Relaxed structures: Im-3m Na(110) on I4/mmm NbGa3(001)

9 cells of Na(110) on 8 of NbGa3(001), with [1-1-1] along [110]; the film is strained by +4.3% and −1.7% in the plane and −1.2% along its normal. The learned potential PET-MAD placed the film on the substrate, for up to three pairs of terminations. DFT then relaxed up to 6 Å on each side of the interface, with the rest of the substrate held and the rest of the film rigid, and the same atoms of each slab alone.

The interface (Ga72Na36Nb24), relaxed in r2SCAN+rVV10:
132
Lattice="7.5579 7.5579 0 -7.5579 7.5579 0 0 0 35.84" pbc="T T F"
Ga 0.001 1.897 6.6
Ga -1.894 3.784 6.587
Ga 1.885 3.784 6.587
Ga -3.778 5.676 6.6
Ga 0.001 5.676 6.6
Ga 3.78 5.676 6.6
Ga -5.673 7.563 6.587
Ga -1.894 7.563 6.587
Ga 1.885 7.563 6.587
Ga 5.664 7.563 6.587
Ga -3.778 9.455 6.6
Ga 0.001 9.455 6.6
Ga 3.78 9.454 6.6
Ga -1.894 11.342 6.587
Ga 1.885 11.342 6.587
Ga 0.001 13.233 6.6
Ga -1.884 1.889 8.76
Ga -5.662 5.668 8.76
Ga -1.883 5.668 8.76
Ga 1.895 5.668 8.76
Ga -5.662 9.447 8.76
Ga -1.883 9.447 8.76
Ga 1.895 9.447 8.76
Ga -1.883 13.226 8.76
Nb -3.776 3.777 8.921
Nb 0.003 3.777 8.921
Nb -7.555 7.556 8.921
Nb -3.776 7.556 8.921
Nb 0.003 7.556 8.921
Nb 3.782 7.556 8.921
Nb -3.776 11.335 8.921
Nb 0.003 11.335 8.921
Ga 0.003 1.89 11.021
Ga -1.888 3.781 11.021
Ga 1.891 3.781 11.021
Ga -3.776 5.669 11.021
Ga 0.003 5.669 11.021
Ga 3.782 5.668 11.021
Ga -5.667 7.56 11.021
Ga -1.888 7.56 11.021
Ga 1.891 7.56 11.021
Ga 5.67 7.56 11.021
Ga -3.776 9.447 11.021
Ga 0.003 9.447 11.021
Ga 3.782 9.447 11.021
Ga -1.888 11.339 11.021
Ga 1.891 11.339 11.021
Ga 0.003 13.226 11.021
Nb -1.888 1.89 13.206
Nb 1.89 1.89 13.199
Nb -5.664 5.667 13.197
Nb -1.885 5.666 13.204
Nb 1.892 5.669 13.206
Nb 5.668 5.671 13.198
Nb -1.886 9.446 13.196
Nb 1.894 9.446 13.205
Ga 0.002 0.001 13.263
Ga -3.775 3.777 13.278
Ga 0.003 3.779 13.281
Ga 3.779 3.78 13.26
Ga -3.776 7.556 13.258
Ga 0.006 7.556 13.273
Ga 3.779 7.559 13.28
Ga 0.004 11.336 13.256
Ga 0.004 1.891 15.441
Ga -1.886 3.777 15.45
Ga 1.891 3.781 15.448
Ga -3.777 5.665 15.433
Ga 3.769 5.672 15.44
Ga -1.882 7.548 15.421
Ga -5.666 7.558 15.423
Ga 5.665 7.566 15.433
Ga -3.785 9.448 15.413
Ga 0.016 9.443 15.426
Ga -1.889 11.34 15.403
Ga 1.895 11.334 15.439
Ga 0.008 13.226 15.413
Ga 0.011 5.666 15.455
Ga 1.893 7.557 15.463
Ga 3.777 9.447 15.459
Nb -3.783 3.788 17.519
Nb 0.01 3.772 17.528
Nb -3.779 7.568 17.472
Nb 0.003 7.557 17.521
Nb 3.778 7.559 17.537
Nb -3.773 11.338 17.486
Nb -0.001 11.331 17.469
Nb 0.007 15.103 17.477
Ga -1.895 9.456 17.782
Ga -1.867 13.212 17.829
Ga -5.675 5.677 17.947
Ga -1.907 5.686 17.941
Ga -1.872 1.881 17.968
Ga -5.656 9.427 17.975
Ga 1.898 5.652 18.07
Ga 1.879 9.467 18.055
Na 0.031 1.032 20.512
Na 2.532 3.464 20.524
Na -4.101 6.584 20.514
Na 1.716 7.564 20.528
Na 4.17 10.008 20.535
Na 0.909 11.758 20.53
Na -0.729 5.038 20.568
Na 5.009 5.976 20.574
Na -1.615 9.198 20.57
Na -4.562 8.827 23.446
Na -0.372 2.963 23.516
Na -3.75 4.591 23.492
Na 2.142 5.481 23.506
Na -1.229 7.125 23.498
Na 4.653 8.001 23.51
Na 1.272 9.655 23.495
Na -2.057 11.364 23.477
Na 0.463 13.895 23.46
Na 0.043 0.852 26.36
Na 2.562 3.372 26.36
Na -0.797 5.051 26.36
Na 5.081 5.891 26.36
Na -4.156 6.731 26.36
Na 1.722 7.57 26.36
Na -1.637 9.25 26.36
Na 4.242 10.09 26.36
Na 0.883 11.769 26.36
Na -0.377 2.956 29.279
Na -3.736 4.635 29.279
Na 2.143 5.475 29.279
Na -1.217 7.155 29.279
Na 4.662 7.994 29.279
Na -4.576 8.834 29.279
Na 1.303 9.674 29.279
Na -2.056 11.353 29.279
Na 0.463 13.873 29.279

The strained slab of Im-3m Na(110) alone (Na36), relaxed in r2SCAN+rVV10:
36
Lattice="7.5579 7.5579 0 -7.5579 7.5579 0 0 0 22.4" pbc="T T F"
Na 0.063 0.851 6.848
Na 1.733 7.567 6.846
Na 0.904 11.761 6.846
Na 2.586 3.369 6.863
Na -0.783 5.044 6.863
Na 5.098 5.891 6.866
Na -4.131 6.723 6.855
Na -1.624 9.245 6.863
Na 4.255 10.081 6.859
Na -0.374 2.943 9.717
Na -3.731 4.632 9.719
Na 2.148 5.468 9.715
Na -1.206 7.148 9.719
Na 4.66 7.99 9.723
Na -4.566 8.824 9.72
Na 1.305 9.669 9.709
Na -2.051 11.347 9.722
Na 0.469 13.863 9.705
Na 0.044 0.851 12.635
Na 2.564 3.37 12.635
Na -0.795 5.05 12.635
Na 5.083 5.889 12.635
Na -4.154 6.729 12.635
Na 1.724 7.569 12.635
Na -1.635 9.248 12.635
Na 4.243 10.088 12.635
Na 0.884 11.768 12.635
Na -0.375 2.954 15.554
Na -3.734 4.634 15.554
Na 2.144 5.473 15.554
Na -1.215 7.153 15.554
Na 4.663 7.993 15.554
Na -4.574 8.833 15.554
Na 1.304 9.672 15.554
Na -2.055 11.352 15.554
Na 0.464 13.871 15.554

The interface (Ga72Na36Nb24), relaxed in r2SCAN+rVV10:
132
Lattice="7.5579 7.5579 0 -7.5579 7.5579 0 0 0 35.84" pbc="T T F"
Ga -3.769 3.773 6.593
Ga 0.009 3.773 6.593
Ga -7.549 7.551 6.593
Ga -3.77 7.551 6.593
Ga 0.009 7.551 6.593
Ga 3.788 7.551 6.593
Ga -3.77 11.33 6.593
Ga 0.009 11.33 6.593
Nb -1.885 1.888 7.068
Nb -5.664 5.667 7.068
Nb -1.885 5.667 7.068
Nb 1.894 5.667 7.068
Nb -5.664 9.446 7.068
Nb -1.885 9.446 7.068
Nb 1.894 9.446 7.068
Nb -1.885 13.225 7.068
Ga 0.004 1.89 9.103
Ga -1.885 3.778 9.102
Ga 1.894 3.778 9.102
Ga -3.775 5.669 9.103
Ga 0.004 5.669 9.103
Ga 3.783 5.669 9.103
Ga -5.664 7.557 9.102
Ga -1.885 7.557 9.102
Ga 1.894 7.557 9.102
Ga 5.673 7.557 9.102
Ga -3.775 9.448 9.103
Ga 0.004 9.448 9.103
Ga 3.783 9.448 9.103
Ga -1.885 11.336 9.102
Ga 1.894 11.336 9.102
Ga 0.004 13.227 9.103
Ga -1.886 1.888 11.218
Ga -5.665 5.667 11.218
Ga -1.886 5.667 11.218
Ga 1.893 5.667 11.218
Ga -5.665 9.446 11.218
Ga -1.886 9.446 11.218
Ga 1.893 9.446 11.218
Ga -1.886 13.225 11.218
Nb -3.777 3.778 11.356
Nb 0.002 3.778 11.356
Nb -7.556 7.557 11.356
Nb -3.777 7.557 11.356
Nb 0.002 7.557 11.356
Nb 3.781 7.557 11.356
Nb -3.777 11.336 11.356
Nb 0.002 11.336 11.356
Ga 0.009 1.881 13.495
Ga -1.885 3.78 13.48
Ga 1.895 3.777 13.492
Ga -3.78 5.675 13.504
Ga 0.003 5.674 13.49
Ga 3.787 5.661 13.482
Ga -5.666 7.556 13.527
Ga -1.886 7.562 13.509
Ga 1.881 7.561 13.488
Ga 5.686 7.551 13.486
Ga -3.773 9.442 13.51
Ga 0.002 9.453 13.526
Ga 3.779 9.452 13.477
Ga -1.874 11.332 13.515
Ga 1.88 11.339 13.52
Ga 0.01 13.221 13.53
Nb -1.877 1.885 15.616
Nb -1.883 5.672 15.644
Nb 1.888 5.671 15.639
Nb 1.888 1.894 15.695
Ga -3.789 3.788 15.739
Ga 0.009 3.778 15.738
Nb -5.665 5.667 15.745
Ga 3.781 7.558 15.667
Nb -1.885 9.446 15.703
Nb 1.888 9.447 15.675
Nb -1.877 13.223 15.659
Ga 0.004 7.563 15.838
Ga -3.767 11.329 15.768
Ga -7.545 7.552 15.878
Ga -3.779 7.558 15.854
Ga 0.006 11.335 15.993
Ga -1.889 3.749 17.739
Ga 3.781 5.691 17.744
Ga 3.826 9.443 17.738
Ga 5.621 7.556 17.832
Ga 1.896 3.843 17.878
Ga -0.003 5.626 17.896
Ga -1.858 7.509 17.941
Ga 1.946 7.549 17.896
Ga -3.798 9.477 17.944
Ga -0.054 1.92 17.964
Ga -3.711 5.651 17.952
Ga -5.674 7.613 18.049
Ga -1.925 11.334 18.037
Ga 0.018 9.383 18.09
Ga 1.944 11.302 18.105
Ga -0.022 13.249 18.142
Na 1.62 2.392 20.448
Na -1.819 4.498 20.503
Na 3.997 4.95 20.529
Na -5.265 5.874 20.499
Na 0.492 7.067 20.485
Na 6.737 7.63 20.527
Na 3.037 9.367 20.508
Na -0.173 11.144 20.538
Na -2.732 8.513 20.584
Na 1.087 4.717 23.345
Na -1.453 2.212 23.406
Na 3.594 7.238 23.404
Na -2.267 6.42 23.488
Na -5.631 8.051 23.463
Na 0.237 8.964 23.469
Na -3.122 10.582 23.498
Na 2.773 11.46 23.468
Na -0.63 13.125 23.483
Na 1.498 2.627 26.341
Na -1.861 4.307 26.341
Na 4.018 5.146 26.341
Na -5.22 5.986 26.341
Na 0.658 6.826 26.341
Na 6.537 7.666 26.341
Na -2.701 8.506 26.341
Na 3.178 9.345 26.341
Na -0.181 11.025 26.341
Na -1.441 2.211 29.26
Na 1.079 4.731 29.26
Na -2.28 6.41 29.26
Na 3.598 7.25 29.26
Na -5.639 8.09 29.26
Na 0.239 8.929 29.26
Na -3.12 10.609 29.26
Na 2.758 11.449 29.26
Na -0.601 13.128 29.26
